Relaxed structures: P63/mmc AgAlO2(10-10) on P-4m2 AlGaAs2(100) [zincblende (110)]

2 cells of AgAlO2(10-10) on 3 of AlGaAs2(100), with [1-210] along [001]; the film is strained by −1.2% and −1.9% in the plane and +0.9% along its normal. The learned potential PET-MAD placed the film on the substrate, for up to three pairs of terminations. DFT then relaxed up to 6 Å on each side of the interface, with the rest of the substrate held and the rest of the film rigid, and the same atoms of each slab alone.

The interface (32 Ag, 50 Al, 36 As, 18 Ga and 64 O atoms), relaxed in r2SCAN+rVV10:
200
Lattice="0 5.6719 0 -11.9877 0 0 0 0 57.6" pbc="T T F"
As -9.993 4.082 7.053
As -5.997 4.082 7.053
As -2.001 4.082 7.053
Ga -7.995 5.254 7.745
Ga -3.999 5.254 7.745
Ga -0.003 5.254 7.745
Al -9.99 2.846 9.185
Al -5.994 2.846 9.185
Al -1.998 2.846 9.185
As -7.994 1.431 9.303
As -3.998 1.431 9.303
As -0.002 1.431 9.303
As -9.987 4.216 11.257
As -5.991 4.216 11.257
As -1.995 4.216 11.257
Ga -11.984 5.653 11.3
Ga -7.988 5.653 11.3
Ga -3.992 5.653 11.3
As -7.992 1.421 13.279
As -3.996 1.421 13.279
As 0 1.421 13.279
Al -9.99 2.836 13.279
Al -5.994 2.836 13.279
Al -1.998 2.836 13.279
Ga -7.992 0 15.277
Ga -3.996 0 15.277
Ga 0 0 15.277
As -9.99 4.251 15.277
As -5.994 4.251 15.277
As -1.998 4.251 15.277
As -7.992 1.421 17.275
As -3.996 1.421 17.275
As 0 1.421 17.275
Al -9.99 2.836 17.275
Al -5.994 2.836 17.275
Al -1.998 2.836 17.275
Ga -7.992 0 19.273
Ga -3.996 0 19.273
Ga 0 0 19.273
As -9.99 4.251 19.273
As -5.994 4.251 19.273
As -1.998 4.251 19.273
As -7.992 1.421 21.271
As -3.996 1.421 21.271
As 0 1.421 21.271
Al -9.99 2.836 21.271
Al -5.994 2.836 21.271
Al -1.998 2.836 21.271
Ga -7.992 0 23.269
Ga -3.996 0 23.269
Ga 0 0 23.269
As -9.99 4.251 23.269
As -5.994 4.251 23.269
As -1.998 4.251 23.269
Al -1.997 2.814 25.215
As -11.977 1.431 25.256
As -7.991 1.397 25.263
As -4.005 1.431 25.256
Al -6 2.85 25.304
Al -9.982 2.85 25.304
As -1.996 4.309 27.145
Ga -7.99 5.591 27.235
Ga -11.976 0.019 27.254
Ga -4.004 0.018 27.252
As -10.035 4.246 27.355
As -5.945 4.245 27.355
Al -1.996 2.531 28.722
As -7.989 1.619 28.93
Al -10.166 2.643 29.224
Al -5.811 2.642 29.224
As -3.851 1.235 29.371
As -0.139 1.237 29.373
Ag -7.987 0.014 31.017
O -10.264 2.947 31.025
O -5.71 2.944 31.025
O -10.085 0.009 31.274
O -5.889 0.006 31.274
Ag -7.987 2.912 31.284
Al -10.941 1.421 32.005
Al -5.031 1.418 32.003
Al -10.874 4.319 32.094
Al -5.098 4.315 32.094
Ag -1.992 0.031 32.681
Ag -1.992 2.867 32.676
O -11.939 0.026 32.836
O -4.032 0.022 32.833
O -11.912 2.874 32.794
O -4.059 2.87 32.792
Ag -7.985 1.441 33.657
O -10.053 1.468 33.679
O -5.918 1.464 33.679
O -10.046 4.274 33.733
Ag -7.986 4.318 33.665
O -5.925 4.27 33.733
Al -11 0.039 34.528
Al -4.971 0.035 34.527
Al -11 2.864 34.528
Al -4.971 2.86 34.527
O -4.048 1.448 35.344
Ag -1.991 1.446 35.286
O -11.922 1.452 35.346
O -11.925 4.286 35.349
O -4.045 4.282 35.348
Ag -1.991 4.283 35.289
O -10.049 0.037 36.182
Ag -7.985 0.032 36.186
O -5.921 0.032 36.181
O -10.049 2.867 36.188
Ag -7.985 2.867 36.176
O -5.921 2.863 36.187
Al -4.988 1.448 37.021
Al -10.982 1.452 37.022
Al -10.982 4.288 37.022
Al -4.988 4.284 37.021
O -11.916 0.033 37.856
O -4.053 0.033 37.856
Ag -1.99 0.019 37.855
O -11.916 2.869 37.856
O -4.053 2.869 37.856
Ag -1.99 2.855 37.855
Ag -7.983 1.439 38.697
O -5.922 1.446 38.693
O -10.046 1.456 38.694
O -10.046 4.292 38.694
Ag -7.983 4.275 38.697
O -5.922 4.282 38.693
Al -10.982 0.034 39.528
Al -4.988 0.03 39.527
Al -10.982 2.87 39.528
Al -4.988 2.866 39.527
Ag -1.99 1.437 40.361
O -11.916 1.45 40.363
O -4.053 1.451 40.362
O -11.916 4.287 40.363
O -4.053 4.287 40.362
Ag -1.99 4.273 40.361
O -10.046 0.038 41.2
Ag -7.983 0.021 41.204
O -5.922 0.028 41.199
O -10.046 2.874 41.2
Ag -7.983 2.857 41.204
O -5.922 2.864 41.199
Al -4.988 1.448 42.034
Al -10.982 1.452 42.035
Al -10.982 4.288 42.035
Al -4.988 4.284 42.034
O -11.916 0.033 42.869
O -4.053 0.033 42.869
Ag -1.99 0.019 42.867
O -11.916 2.869 42.869
O -4.053 2.869 42.869
Ag -1.99 2.855 42.867
Ag -7.983 1.439 43.71
O -5.922 1.446 43.706
O -10.046 1.456 43.707
O -10.046 4.292 43.707
Ag -7.983 4.275 43.71
O -5.922 4.282 43.706
Al -10.982 0.034 44.541
Al -4.988 0.03 44.54
Al -10.982 2.87 44.541
Al -4.988 2.866 44.54
O -4.061 1.448 45.367
Ag -1.99 1.441 45.392
O -11.909 1.451 45.368
O -11.909 4.287 45.368
O -4.061 4.284 45.367
Ag -1.99 4.277 45.392
O -10.034 0.033 46.212
Ag -7.984 0.024 46.245
O -5.935 0.029 46.211
O -10.034 2.869 46.212
Ag -7.984 2.86 46.245
O -5.935 2.865 46.211
Al -5.009 1.447 47.035
Al -10.96 1.451 47.035
Al -10.96 4.287 47.035
Al -5.009 4.283 47.035
O -11.922 0.033 47.813
O -4.048 0.029 47.814
O -11.922 2.869 47.813
O -4.048 2.865 47.814
Ag -1.99 0.022 47.925
Ag -1.99 2.858 47.925
Ag -7.985 1.442 48.798
O -5.907 1.448 48.785
O -10.063 1.45 48.786
O -10.063 4.286 48.786
Ag -7.985 4.278 48.798
O -5.907 4.284 48.785
Al -11.175 0.034 49.507
Al -4.795 0.03 49.507
Al -11.175 2.87 49.507
Al -4.795 2.866 49.507
O -4.081 1.447 50.371
O -11.89 1.451 50.371
O -11.89 4.287 50.371
O -4.081 4.283 50.371
Ag -1.991 1.446 50.563
Ag -1.991 4.282 50.563

The strained slab of P63/mmc AgAlO2(10-10) alone (32 Ag, 32 Al and 64 O atoms), relaxed in r2SCAN+rVV10:
128
Lattice="0 5.6719 0 -11.9877 0 0 0 0 33.6" pbc="T T F"
Ag -7.985 0.031 7.029
Ag -7.985 2.867 7.029
O -10.071 0.034 7.209
O -5.898 0.03 7.208
O -10.071 2.87 7.208
O -5.898 2.866 7.208
Al -5.182 1.448 8.072
Al -10.787 1.452 8.073
Al -10.787 4.288 8.072
Al -5.182 4.284 8.072
O -11.907 0.034 8.788
O -4.063 0.03 8.787
Ag -1.991 0.03 8.768
O -11.907 2.87 8.788
O -4.062 2.866 8.787
Ag -1.991 2.866 8.768
Ag -7.985 1.447 9.654
Ag -7.985 4.283 9.654
O -5.928 1.448 9.755
O -10.041 1.452 9.756
O -10.041 4.288 9.756
O -5.928 4.284 9.755
Al -11.004 0.035 10.543
Al -4.965 0.03 10.542
Al -11.004 2.87 10.543
Al -4.965 2.866 10.542
Ag -1.991 1.446 11.333
Ag -1.991 4.282 11.333
O -4.04 1.448 11.36
O -11.929 1.453 11.361
O -11.929 4.288 11.361
O -4.04 4.284 11.36
O -10.054 0.035 12.206
Ag -7.985 0.029 12.191
O -5.915 0.031 12.205
O -10.054 2.871 12.206
Ag -7.985 2.865 12.191
O -5.915 2.866 12.205
Al -4.988 1.449 13.04
Al -10.982 1.454 13.041
Al -10.982 4.289 13.041
Al -4.988 4.285 13.04
O -11.916 0.034 13.875
O -4.053 0.034 13.875
Ag -1.99 0.02 13.873
O -11.916 2.87 13.875
O -4.053 2.87 13.875
Ag -1.99 2.856 13.873
Ag -7.983 1.441 14.716
O -5.922 1.448 14.711
O -10.046 1.457 14.713
O -10.046 4.293 14.713
Ag -7.983 4.277 14.716
O -5.922 4.284 14.711
Al -10.982 0.035 15.547
Al -4.988 0.031 15.546
Al -10.982 2.871 15.547
Al -4.988 2.867 15.546
Ag -1.99 1.438 16.38
O -11.916 1.452 16.382
O -4.053 1.452 16.381
O -11.916 4.288 16.382
O -4.053 4.288 16.381
Ag -1.99 4.274 16.38
O -10.046 0.039 17.219
Ag -7.983 0.023 17.222
O -5.922 0.03 17.218
O -10.046 2.875 17.219
Ag -7.983 2.859 17.222
O -5.922 2.866 17.218
Al -4.988 1.449 18.052
Al -10.982 1.454 18.053
Al -10.982 4.289 18.053
Al -4.988 4.285 18.052
O -11.916 0.034 18.888
O -4.053 0.034 18.888
Ag -1.99 0.02 18.886
O -11.916 2.87 18.888
O -4.053 2.87 18.888
Ag -1.99 2.856 18.886
Ag -7.983 1.441 19.729
O -5.922 1.448 19.724
O -10.046 1.457 19.726
O -10.046 4.293 19.726
Ag -7.983 4.277 19.729
O -5.922 4.284 19.724
Al -10.982 0.035 20.56
Al -4.988 0.031 20.559
Al -10.982 2.871 20.56
Al -4.988 2.867 20.559
O -4.061 1.449 21.386
Ag -1.99 1.443 21.41
O -11.909 1.452 21.387
O -11.909 4.288 21.387
O -4.061 4.285 21.386
Ag -1.99 4.278 21.41
O -10.034 0.035 22.23
O -5.935 0.031 22.229
O -10.034 2.871 22.23
O -5.935 2.867 22.229
Ag -7.984 0.025 22.264
Ag -7.984 2.861 22.264
Al -5.009 1.449 23.054
Al -10.96 1.453 23.054
Al -10.96 4.289 23.054
Al -5.009 4.285 23.054
O -11.922 0.035 23.832
O -4.048 0.031 23.833
O -11.922 2.87 23.832
O -4.048 2.867 23.833
Ag -1.99 0.023 23.944
Ag -1.99 2.859 23.944
Ag -7.985 1.444 24.816
O -5.907 1.449 24.803
O -10.063 1.452 24.805
O -10.063 4.288 24.805
Ag -7.985 4.28 24.816
O -5.907 4.285 24.803
Al -11.175 0.035 25.526
Al -4.795 0.031 25.526
Al -11.175 2.871 25.526
Al -4.795 2.867 25.526
O -4.081 1.448 26.39
O -11.89 1.452 26.389
O -11.89 4.288 26.389
O -4.081 4.284 26.39
Ag -1.991 1.448 26.582
Ag -1.991 4.284 26.582

The interface (32 Ag, 50 Al, 36 As, 18 Ga and 64 O atoms), relaxed in r2SCAN+rVV10:
200
Lattice="0 5.6719 0 -11.9877 0 0 0 0 57.6" pbc="T T F"
As -8.001 1.241 7.026
As -4.005 1.241 7.026
As -0.009 1.241 7.026
Al -9.998 2.427 7.683
Al -6.002 2.427 7.683
Al -2.006 2.427 7.683
Ga -7.992 0.022 9.174
Ga -3.996 0.022 9.174
Ga 0 0.022 9.174
As -9.991 4.26 9.265
As -5.995 4.26 9.265
As -1.999 4.26 9.265
As -7.995 1.405 11.24
As -3.999 1.405 11.24
As -0.003 1.405 11.24
Al -9.992 2.828 11.266
Al -5.996 2.828 11.266
Al -2 2.828 11.266
Ga -7.992 0 13.251
Ga -3.996 0 13.251
Ga 0 0 13.251
As -9.99 4.251 13.251
As -5.994 4.251 13.251
As -1.998 4.251 13.251
As -7.992 1.421 15.249
As -3.996 1.421 15.249
As 0 1.421 15.249
Al -9.99 2.836 15.249
Al -5.994 2.836 15.249
Al -1.998 2.836 15.249
Ga -7.992 0 17.247
Ga -3.996 0 17.247
Ga 0 0 17.247
As -9.99 4.251 17.247
As -5.994 4.251 17.247
As -1.998 4.251 17.247
As -7.992 1.421 19.245
As -3.996 1.421 19.245
As 0 1.421 19.245
Al -9.99 2.836 19.245
Al -5.994 2.836 19.245
Al -1.998 2.836 19.245
Ga -7.992 0 21.243
Ga -3.996 0 21.243
Ga 0 0 21.243
As -9.99 4.251 21.243
As -5.994 4.251 21.243
As -1.998 4.251 21.243
As -7.992 1.421 23.241
As -3.996 1.421 23.241
As 0 1.421 23.241
Al -9.99 2.836 23.241
Al -5.994 2.836 23.241
Al -1.998 2.836 23.241
As -9.98 4.25 25.244
As -5.992 4.245 25.22
As -2.005 4.25 25.243
Ga -11.986 5.638 25.179
Ga -7.993 0.013 25.267
Ga -3.992 0.013 25.267
As -11.985 1.472 27.112
Al -5.991 2.778 27.191
As -8.031 1.43 27.299
As -3.952 1.43 27.299
Al -9.99 2.86 27.265
Al -1.993 2.859 27.264
Ga -11.984 5.369 28.683
As -5.99 4.323 28.987
Ga -8.139 5.438 29.106
Ga -3.84 5.437 29.106
As -10.128 4.082 29.379
As -1.852 4.081 29.377
O -8.218 0.082 31.091
O -3.758 0.079 31.091
Ag -5.987 2.819 31.102
Ag -5.988 0.054 31.305
O -8.101 2.84 31.29
O -3.874 2.836 31.29
Al -8.919 4.258 32.046
Al -3.055 4.255 32.045
Al -8.864 1.468 32.121
Al -3.11 1.465 32.121
Ag -11.98 0.024 32.722
Ag -11.98 2.86 32.738
O -9.913 0.031 32.824
O -2.06 0.027 32.822
O -9.938 2.857 32.865
O -2.035 2.853 32.862
Ag -5.986 1.466 33.709
O -8.053 4.294 33.722
Ag -5.986 4.266 33.705
O -3.92 4.29 33.722
O -8.049 1.433 33.769
O -3.924 1.43 33.769
Al -9.001 0.023 34.564
Al -2.97 0.018 34.563
Al -9.003 2.867 34.562
Al -2.968 2.864 34.561
Ag -11.98 1.44 35.33
Ag -11.979 4.276 35.327
O -9.927 1.443 35.385
O -2.045 1.44 35.383
O -9.924 4.282 35.381
O -2.047 4.278 35.38
O -8.05 0.026 36.224
Ag -5.986 0.024 36.216
O -3.92 0.021 36.223
O -8.051 2.866 36.219
Ag -5.986 2.86 36.225
O -3.92 2.861 36.218
Al -8.982 1.446 37.058
Al -2.988 1.441 37.057
Al -8.982 4.282 37.058
Al -2.988 4.277 37.057
Ag -11.978 0.013 37.891
O -9.917 0.026 37.893
O -2.054 0.026 37.892
Ag -11.978 2.849 37.891
O -9.917 2.862 37.893
O -2.054 2.862 37.892
O -8.047 1.449 38.73
Ag -5.984 1.433 38.734
O -3.922 1.44 38.729
O -8.047 4.285 38.73
Ag -5.984 4.269 38.734
O -3.922 4.276 38.729
Al -8.982 0.028 39.565
Al -2.988 0.023 39.563
Al -8.982 2.864 39.565
Al -2.988 2.859 39.563
Ag -11.978 1.431 40.397
O -9.917 1.444 40.399
O -2.054 1.444 40.399
Ag -11.978 4.267 40.397
O -9.917 4.28 40.399
O -2.054 4.28 40.399
O -8.047 0.031 41.237
Ag -5.984 0.015 41.24
O -3.922 0.022 41.235
O -8.047 2.867 41.237
Ag -5.984 2.851 41.24
O -3.922 2.858 41.235
Al -8.982 1.446 42.071
Al -2.988 1.441 42.07
Al -8.982 4.282 42.071
Al -2.988 4.277 42.07
Ag -11.978 0.013 42.904
O -9.917 0.026 42.906
O -2.054 0.026 42.905
Ag -11.978 2.849 42.904
O -9.917 2.862 42.906
O -2.054 2.862 42.905
O -8.047 1.449 43.743
Ag -5.984 1.433 43.746
O -3.922 1.44 43.742
O -8.047 4.285 43.743
Ag -5.984 4.269 43.746
O -3.922 4.276 43.742
Al -8.982 0.028 44.578
Al -2.988 0.023 44.576
Al -8.982 2.864 44.578
Al -2.988 2.859 44.576
Ag -11.979 1.435 45.428
O -9.909 1.445 45.404
O -2.061 1.441 45.404
Ag -11.979 4.271 45.428
O -9.909 4.28 45.404
O -2.061 4.277 45.404
O -8.034 0.027 46.248
O -3.936 0.023 46.247
O -8.034 2.863 46.248
O -3.936 2.859 46.247
Ag -5.984 0.018 46.282
Ag -5.984 2.854 46.282
Al -8.961 1.445 47.072
Al -3.01 1.441 47.072
Al -8.961 4.281 47.072
Al -3.01 4.277 47.072
O -9.922 0.027 47.849
O -9.922 2.863 47.849
O -2.049 0.023 47.85
O -2.049 2.859 47.85
Ag -11.979 0.015 47.961
Ag -11.979 2.851 47.961
O -8.064 1.444 48.822
Ag -5.985 1.436 48.834
O -3.908 1.441 48.821
O -8.064 4.28 48.822
Ag -5.985 4.272 48.834
O -3.908 4.277 48.821
Al -9.176 0.027 49.544
Al -2.795 0.024 49.543
Al -9.176 2.863 49.544
Al -2.795 2.859 49.543
O -9.891 1.444 50.407
O -2.082 1.441 50.407
O -9.891 4.28 50.407
O -2.082 4.277 50.407
Ag -11.979 1.44 50.6
Ag -11.979 4.276 50.6
